Relaxed surfaces of OIn27Bi25 (P1)

Miller indices refer to the conventional cell with roughly a = 17.6 Å, b = 17.4 Å, c = 5.2 Å, alpha = 90.0°, beta = 89.8°, gamma = 89.7°. A slab's termination, or an adsorbate's site, needn't be the most stable one. Unless it was free, the lattice is the bulk crystal's, which may come from another functional.

A (001) slab (50 Bi, 54 In and 2 O atoms), relaxed in r2SCAN+rVV10 with the first 27 atoms held:
106
Lattice="17.4017 0 0 0.2716 17.7236 0 0 0 23.7697" pbc="T T F"
Bi 14.436 0.581 11.213
Bi 3.283 17.124 11.214
Bi 7.456 2.037 11.285
Bi 11.481 4.714 11.302
Bi 4.816 6.176 11.277
Bi 15.496 7.473 11.291
Bi 8.82 8.853 11.283
Bi 2.187 10.229 11.279
Bi 12.795 11.519 11.263
Bi 6.169 13.036 11.278
Bi 16.823 13.982 11.267
Bi 10.259 15.699 11.27
Bi 0.812 3.597 11.363
In 17.608 17.288 12.406
Bi 16.164 10.831 12.631
Bi 10.829 1.332 12.714
Bi 4.121 2.805 12.702
Bi 14.817 4.112 12.705
Bi 8.126 5.456 12.696
Bi 1.478 6.927 12.668
Bi 12.142 8.137 12.686
Bi 5.526 9.604 12.683
Bi 9.5 12.29 12.683
Bi 2.845 13.62 12.656
Bi 13.528 14.922 12.666
Bi 6.854 16.407 12.696
O 0.316 1.351 13.476
In 17.638 17.486 6.876
Bi 1.48 6.919 7.51
Bi 5.53 9.566 7.541
Bi 16.162 10.811 7.499
Bi 2.833 13.596 7.528
Bi 13.537 14.924 7.53
Bi 10.864 1.313 7.625
Bi 4.105 2.805 7.55
Bi 14.843 4.132 7.559
Bi 8.124 5.437 7.556
Bi 12.138 8.122 7.552
Bi 9.493 12.262 7.552
Bi 6.828 16.39 7.622
O 0.307 1.242 8.348
In 8.717 0.003 9.341
In 2.772 4.888 9.349
In 16.899 5.529 9.344
In 10.816 10.182 9.338
In 0.807 12.149 9.282
In 14.809 12.821 9.306
In 15.707 16.116 9.259
In 5.357 0.756 9.446
In 2.101 1.638 9.417
In 12.864 2.713 9.424
In 9.469 3.392 9.363
In 6.127 4.11 9.407
In 13.475 6.111 9.402
In 10.139 6.767 9.398
In 6.822 7.509 9.357
In 3.5 8.229 9.36
In 17.523 8.859 9.402
In 14.161 9.471 9.365
In 7.504 10.928 9.407
In 4.205 11.59 9.36
In 11.499 13.598 9.372
In 8.201 14.334 9.371
In 4.775 15.026 9.405
In 1.37 15.492 9.364
In 16.219 2.281 9.458
In 12.391 16.973 9.464
In 8.714 0.003 14.529
In 0.828 12.182 14.537
In 15.634 16.137 14.511
In 5.333 0.694 14.623
In 12.819 2.694 14.607
In 9.456 3.378 14.579
In 6.129 4.106 14.623
In 2.808 4.896 14.578
In 16.843 5.561 14.559
In 13.484 6.112 14.616
In 10.134 6.786 14.617
In 6.813 7.526 14.571
In 3.521 8.235 14.592
In 0.145 8.888 14.632
In 14.14 9.503 14.584
In 10.81 10.196 14.561
In 7.51 10.954 14.619
In 4.178 11.629 14.598
In 14.821 12.842 14.57
In 11.532 13.595 14.604
In 8.209 14.372 14.577
In 4.823 15.035 14.552
In 1.441 15.514 14.582
In 12.364 17.002 14.605
In 2.076 1.634 14.658
In 16.214 2.272 14.688
Bi 14.33 0.608 16.291
Bi 3.352 17.091 16.297
Bi 7.414 2.013 16.4
Bi 11.471 4.734 16.422
Bi 4.822 6.168 16.423
Bi 15.5 7.516 16.424
Bi 8.809 8.868 16.411
Bi 2.192 10.237 16.427
Bi 12.812 11.529 16.414
Bi 6.172 13.038 16.401
Bi 16.865 14.113 16.414
Bi 10.284 15.696 16.39
Bi 0.792 3.633 16.508

A (001) slab (50 Bi, 54 In and 2 O atoms), relaxed in r2SCAN+rVV10 with the first 27 atoms held:
106
Lattice="17.4017 0 0 0.2716 17.7236 0 0 0 24.5875" pbc="T T F"
Bi 14.436 0.581 10.988
Bi 12.795 11.519 11.038
Bi 16.823 13.982 11.042
Bi 10.259 15.699 11.045
Bi 3.283 17.124 10.989
Bi 7.456 2.037 11.06
Bi 0.812 3.597 11.138
Bi 11.481 4.714 11.077
Bi 4.816 6.176 11.052
Bi 15.496 7.473 11.066
Bi 8.82 8.853 11.057
Bi 2.187 10.229 11.054
Bi 6.169 13.036 11.053
In 17.608 17.288 12.181
Bi 1.478 6.927 12.443
Bi 16.164 10.831 12.406
Bi 2.845 13.62 12.431
Bi 13.528 14.922 12.441
Bi 10.829 1.332 12.489
Bi 4.121 2.805 12.477
Bi 14.817 4.112 12.48
Bi 8.126 5.456 12.471
Bi 12.142 8.137 12.461
Bi 5.526 9.604 12.458
Bi 9.5 12.29 12.458
Bi 6.854 16.407 12.471
O 0.316 1.351 13.251
Bi 4.145 2.864 7.314
Bi 8.148 5.455 7.337
Bi 1.465 6.947 7.305
Bi 12.173 8.095 7.339
Bi 5.503 9.604 7.32
Bi 16.197 10.829 7.295
Bi 9.471 12.258 7.345
Bi 2.683 13.853 7.345
Bi 13.504 14.893 7.3
Bi 10.876 1.332 7.407
Bi 14.972 3.976 7.368
Bi 6.811 16.384 7.414
O 0.519 0.696 8.363
In 1.12 16.295 8.782
In 8.712 0.009 9.102
In 16.384 1.971 9.133
In 9.482 3.397 9.145
In 2.778 4.921 9.131
In 16.911 5.495 9.135
In 6.817 7.523 9.128
In 3.506 8.254 9.139
In 14.178 9.466 9.14
In 10.812 10.17 9.111
In 4.133 11.698 9.076
In 0.83 12.263 9.061
In 14.804 12.799 9.091
In 15.57 16.044 9.088
In 5.358 0.765 9.226
In 2.211 1.677 9.204
In 12.913 2.699 9.223
In 6.153 4.13 9.191
In 13.526 6.048 9.163
In 10.157 6.776 9.183
In 17.526 8.884 9.199
In 7.474 10.924 9.197
In 11.483 13.584 9.162
In 8.179 14.344 9.159
In 4.701 15.061 9.209
In 12.362 16.977 9.236
In 15.637 16.111 14.247
In 8.715 0.006 14.315
In 16.847 5.573 14.338
In 10.795 10.197 14.34
In 0.853 12.16 14.298
In 14.78 12.824 14.338
In 4.834 15.02 14.314
In 1.443 15.49 14.321
In 5.382 0.733 14.383
In 2.087 1.658 14.411
In 16.218 2.303 14.442
In 12.794 2.744 14.355
In 9.453 3.389 14.356
In 6.131 4.12 14.409
In 2.822 4.915 14.36
In 13.488 6.128 14.395
In 10.127 6.797 14.392
In 6.816 7.529 14.351
In 3.53 8.236 14.369
In 0.169 8.89 14.404
In 14.112 9.516 14.363
In 7.506 10.955 14.395
In 4.192 11.625 14.378
In 11.507 13.596 14.389
In 8.207 14.373 14.352
In 12.328 16.978 14.369
Bi 14.324 0.622 16.052
Bi 3.359 17.109 16.07
Bi 7.439 2.029 16.193
Bi 11.471 4.749 16.2
Bi 4.832 6.181 16.213
Bi 15.505 7.548 16.189
Bi 8.802 8.872 16.192
Bi 2.202 10.244 16.209
Bi 12.787 11.535 16.204
Bi 6.171 13.045 16.183
Bi 16.854 14.068 16.216
Bi 10.27 15.694 16.184
Bi 0.793 3.627 16.289
In 17.559 17.248 16.933
